Relaxed point defects in Ta6CN2 (P-31m)

Each is one defect in a periodic cell, named by the atoms that it adds and removes. Nearby atoms may have rearranged, and its site needn't be the most stable one. Unless it was free, the lattice is the bulk crystal's, which may come from another functional.

One interstitial Si atom (C8N16SiTa48), relaxed in r2SCAN with the lattice free:
73
Lattice="0 0 -9.9034 -5.3568 -9.2783 0 -5.3568 9.2783 0" pbc="T T T"
C -2.691 -4.637 -9.891
C -10.71 0.003 -9.891
C -5.361 -0.002 -9.894
C -2.683 4.628 -9.891
Ta -6.21 -4.515 -8.719
Ta -3.555 -3.086 -8.66
Ta -0.902 -1.553 -8.652
Ta -8.935 -0.024 -8.66
Ta -1.028 1.52 -8.719
Ta -8.846 2.99 -8.719
Ta -3.594 3.105 -8.66
Ta -6.248 4.636 -8.652
Ta -3.578 6.19 -8.652
Ta -6.257 -1.518 -8.645
Ta -3.6 -0.019 -8.645
Ta -6.227 1.532 -8.645
N -5.377 -3.036 -7.409
N -8.045 -1.556 -7.409
N -2.674 -1.549 -7.409
N -7.981 1.528 -7.409
N -2.726 1.502 -7.409
N -5.365 3.099 -7.409
N -5.361 6.184 -7.408
Si -5.361 -6.187 -7.224
Ta -4.467 -1.502 -6.188
Ta -7.108 -0.026 -6.188
Ta -4.509 1.523 -6.188
Ta -7.19 -3.099 -6.149
Ta -1.776 -3.069 -6.148
Ta -1.765 -0.036 -6.149
Ta -7.13 3.13 -6.149
Ta -4.497 4.637 -6.148
Ta -4.454 7.705 -6.148
Ta -4.507 -4.396 -5.985
Ta -9.594 1.455 -5.985
Ta -1.983 2.935 -5.985
C -5.361 -0.002 -4.911
C -2.716 4.648 -4.9
C -8.013 4.661 -4.9
C -5.354 9.242 -4.9
Ta -6.278 -4.633 -3.691
Ta -3.559 -3.07 -3.662
Ta -6.251 -1.567 -3.709
Ta -8.92 -0.029 -3.662
Ta -3.561 0.01 -3.709
Ta -0.893 1.52 -3.691
Ta -6.272 1.551 -3.709
Ta -8.914 3.107 -3.691
Ta -3.606 3.093 -3.662
Ta -6.246 4.649 -3.686
Ta -3.59 6.184 -3.686
Ta -6.248 7.717 -3.686
N -5.361 -6.187 -2.564
N -5.352 -3.085 -2.438
N -8.025 -1.557 -2.443
N -2.683 -1.531 -2.443
N -8.036 1.531 -2.438
N -2.696 1.548 -2.438
N -5.376 3.082 -2.443
N -5.361 6.184 -2.432
Ta -4.481 -7.725 -1.236
Ta -7.133 -6.181 -1.236
Ta -4.47 -4.657 -1.236
Ta -7.15 -3.086 -1.2
Ta -1.792 -3.091 -1.202
Ta -4.461 -1.548 -1.194
Ta -7.151 -0.008 -1.194
Ta -1.796 -0.008 -1.2
Ta -4.472 1.551 -1.194
Ta -7.138 3.089 -1.2
Ta -4.471 4.634 -1.202
Ta -4.465 7.73 -1.202
N -5.361 -6.187 -0.006
